Relaxed crystal structures

Y3ZrN4 (Cmmm), relaxed in r2SCAN+rVV10:
{"group": "Cmmm", "cell": {"a": 6.792, "b": 9.571, "c": 3.383}, "sites": [["Y", "2a", 0, 0, 0], ["Y", "4f", 0.25, 0.25, 0.5], ["Zr", "2b", 0.5, 0, 0], ["N", "4h", 0.2636, 0, 0.5], ["N", "4i", 0, 0.2586, 0]]}

KY2Zr3N6 (P-3m1), relaxed in r2SCAN+rVV10:
{"group": "P-3m1", "cell": {"a": 3.326, "c": 17.338}, "sites": [["K", "1a", 0, 0, 0], ["N", "2d", "1/3", "2/3", 0.1225], ["Zr", "2d", "2/3", "1/3", 0.1775], ["N", "2c", 0, 0, 0.2601], ["Y", "2d", "1/3", "2/3", 0.3412], ["N", "2d", "2/3", "1/3", 0.4265], ["Zr", "1b", 0, 0, 0.5]]}

Na2Y2Zr2N5 (P-3m1), relaxed in r2SCAN+rVV10:
{"group": "P-3m1", "cell": {"a": 3.343, "c": 17.243}, "sites": [["Na", "2d", "2/3", "1/3", 0.0991], ["N", "2d", "1/3", "2/3", 0.1958], ["Zr", "2c", 0, 0, 0.2529], ["N", "2d", "2/3", "1/3", 0.3339], ["Y", "2d", "1/3", "2/3", 0.4174], ["N", "1b", 0, 0, 0.5]]}

CsY2Zr3N6 (P-3m1), relaxed in r2SCAN+rVV10:
{"group": "P-3m1", "cell": {"a": 3.347, "c": 17.971}, "sites": [["Cs", "1a", 0, 0, 0], ["N", "2d", "1/3", "2/3", 0.1376], ["Zr", "2d", "2/3", "1/3", 0.1897], ["N", "2c", 0, 0, 0.2696], ["Y", "2d", "1/3", "2/3", 0.3471], ["N", "2d", "2/3", "1/3", 0.4294], ["Zr", "1b", 0, 0, 0.5]]}

CsY2Zr2NbN6 (P-3m1), relaxed in r2SCAN+rVV10:
{"group": "P-3m1", "cell": {"a": 3.324, "c": 17.795}, "sites": [["Cs", "1a", 0, 0, 0], ["N", "2d", "1/3", "2/3", 0.1384], ["Zr", "2d", "2/3", "1/3", 0.1917], ["N", "2c", 0, 0, 0.2722], ["Y", "2d", "1/3", "2/3", 0.3517], ["N", "2d", "2/3", "1/3", 0.4332], ["Nb", "1b", 0, 0, 0.5]]}

CsY3Hf2Zr2N8 (R-3m), relaxed in r2SCAN+rVV10:
{"group": "R-3m", "cell": {"a": 3.325, "c": 70.254}, "sites": [["Cs", "3a", 0, 0, 0], ["N", "6c", 0, 0, 0.2981], ["Hf", "6c", 0, 0, 0.3817], ["N", "6c", 0, 0, 0.0685], ["Y", "6c", 0, 0, 0.2448], ["N", "6c", 0, 0, 0.4429], ["Zr", "6c", 0, 0, 0.1278], ["N", "6c", 0, 0, 0.1876], ["Y", "3b", 0, 0, 0.5]]}

CsY3Sc2Zr3N9 (P3m1), relaxed in r2SCAN+rVV10:
{"group": "P3m1", "cell": {"a": 3.325, "c": 25.951}, "sites": [["Cs", "1a", 0, 0, 0.0004], ["N", "1b", "1/3", "2/3", 0.0951], ["Zr", "1c", "2/3", "1/3", 0.1317], ["N", "1a", 0, 0, 0.1869], ["Y", "1b", "1/3", "2/3", 0.2414], ["N", "1c", "2/3", "1/3", 0.2969], ["Sc", "1a", 0, 0, 0.3454], ["N", "1b", "1/3", "2/3", 0.3952], ["Y", "1c", "2/3", "1/3", 0.4488], ["N", "1a", 0, 0, 0.507], ["Zr", "1b", "1/3", "2/3", 0.5555], ["N", "1c", "2/3", "1/3", 0.6044], ["Sc", "1a", 0, 0, 0.6556], ["N", "1b", "1/3", "2/3", 0.7032], ["Y", "1c", "2/3", "1/3", 0.7592], ["N", "1a", 0, 0, 0.8133], ["Zr", "1b", "1/3", "2/3", 0.8688], ["N", "1c", "2/3", "1/3", 0.9051]]}

CsY3HfZr4N9 (P3m1), relaxed in r2SCAN+rVV10:
{"group": "P3m1", "cell": {"a": 3.324, "c": 26.025}, "sites": [["Cs", "1a", 0, 0, 0.0003], ["N", "1b", "1/3", "2/3", 0.0951], ["Zr", "1c", "2/3", "1/3", 0.1315], ["N", "1a", 0, 0, 0.1868], ["Y", "1b", "1/3", "2/3", 0.2403], ["N", "1c", "2/3", "1/3", 0.2979], ["Hf", "1a", 0, 0, 0.3457], ["N", "1b", "1/3", "2/3", 0.3926], ["Y", "1c", "2/3", "1/3", 0.4497], ["N", "1a", 0, 0, 0.5058], ["Zr", "1b", "1/3", "2/3", 0.5551], ["N", "1c", "2/3", "1/3", 0.6044], ["Zr", "1a", 0, 0, 0.6539], ["N", "1b", "1/3", "2/3", 0.7036], ["Y", "1c", "2/3", "1/3", 0.76], ["N", "1a", 0, 0, 0.8138], ["Zr", "1b", "1/3", "2/3", 0.8691], ["N", "1c", "2/3", "1/3", 0.9054]]}

CsY3Zr5N9 (P3m1), relaxed in r2SCAN+rVV10:
{"group": "P3m1", "cell": {"a": 3.325, "c": 26.107}, "sites": [["Cs", "1a", 0, 0, 0.0003], ["N", "1b", "1/3", "2/3", 0.0952], ["Zr", "1c", "2/3", "1/3", 0.1316], ["N", "1a", 0, 0, 0.1869], ["Zr", "1b", "1/3", "2/3", 0.2371], ["N", "1c", "2/3", "1/3", 0.2844], ["Y", "1a", 0, 0, 0.3411], ["N", "1b", "1/3", "2/3", 0.3978], ["Zr", "1c", "2/3", "1/3", 0.446], ["N", "1a", 0, 0, 0.4944], ["Y", "1b", "1/3", "2/3", 0.551], ["N", "1c", "2/3", "1/3", 0.6072], ["Zr", "1a", 0, 0, 0.6555], ["N", "1b", "1/3", "2/3", 0.7046], ["Y", "1c", "2/3", "1/3", 0.7613], ["N", "1a", 0, 0, 0.815], ["Zr", "1b", "1/3", "2/3", 0.8699], ["N", "1c", "2/3", "1/3", 0.9064]]}

CsY3Zr5N9 (P3m1), relaxed in r2SCAN:
{"group": "P3m1", "cell": {"a": 3.333, "c": 26.186}, "sites": [["Cs", "1a", 0, 0, 0.0003], ["N", "1b", "1/3", "2/3", 0.0958], ["Zr", "1c", "2/3", "1/3", 0.132], ["N", "1a", 0, 0, 0.1873], ["Zr", "1b", "1/3", "2/3", 0.2374], ["N", "1c", "2/3", "1/3", 0.2846], ["Y", "1a", 0, 0, 0.3413], ["N", "1b", "1/3", "2/3", 0.398], ["Zr", "1c", "2/3", "1/3", 0.446], ["N", "1a", 0, 0, 0.4944], ["Y", "1b", "1/3", "2/3", 0.5509], ["N", "1c", "2/3", "1/3", 0.6071], ["Zr", "1a", 0, 0, 0.6554], ["N", "1b", "1/3", "2/3", 0.7043], ["Y", "1c", "2/3", "1/3", 0.761], ["N", "1a", 0, 0, 0.8147], ["Zr", "1b", "1/3", "2/3", 0.8695], ["N", "1c", "2/3", "1/3", 0.9058]]}

CsY3Zr5N9 (P63mc), relaxed in r2SCAN+rVV10:
{"group": "P6_3mc", "cell": {"a": 3.325, "c": 52.197}, "sites": [["Cs", "2a", 0, 0, 0.0002], ["N", "2b", "1/3", "2/3", 0.0475], ["Zr", "2b", "1/3", "2/3", 0.5657], ["N", "2a", 0, 0, 0.0934], ["Zr", "2b", "1/3", "2/3", 0.1185], ["N", "2b", "1/3", "2/3", 0.6421], ["Y", "2a", 0, 0, 0.1705], ["N", "2b", "1/3", "2/3", 0.1988], ["Zr", "2b", "1/3", "2/3", 0.7229], ["N", "2a", 0, 0, 0.2472], ["Y", "2b", "1/3", "2/3", 0.2755], ["N", "2b", "1/3", "2/3", 0.8036], ["Zr", "2a", 0, 0, 0.3278], ["N", "2b", "1/3", "2/3", 0.3523], ["Y", "2b", "1/3", "2/3", 0.8807], ["N", "2a", 0, 0, 0.4075], ["Zr", "2b", "1/3", "2/3", 0.435], ["N", "2b", "1/3", "2/3", 0.9532]]}
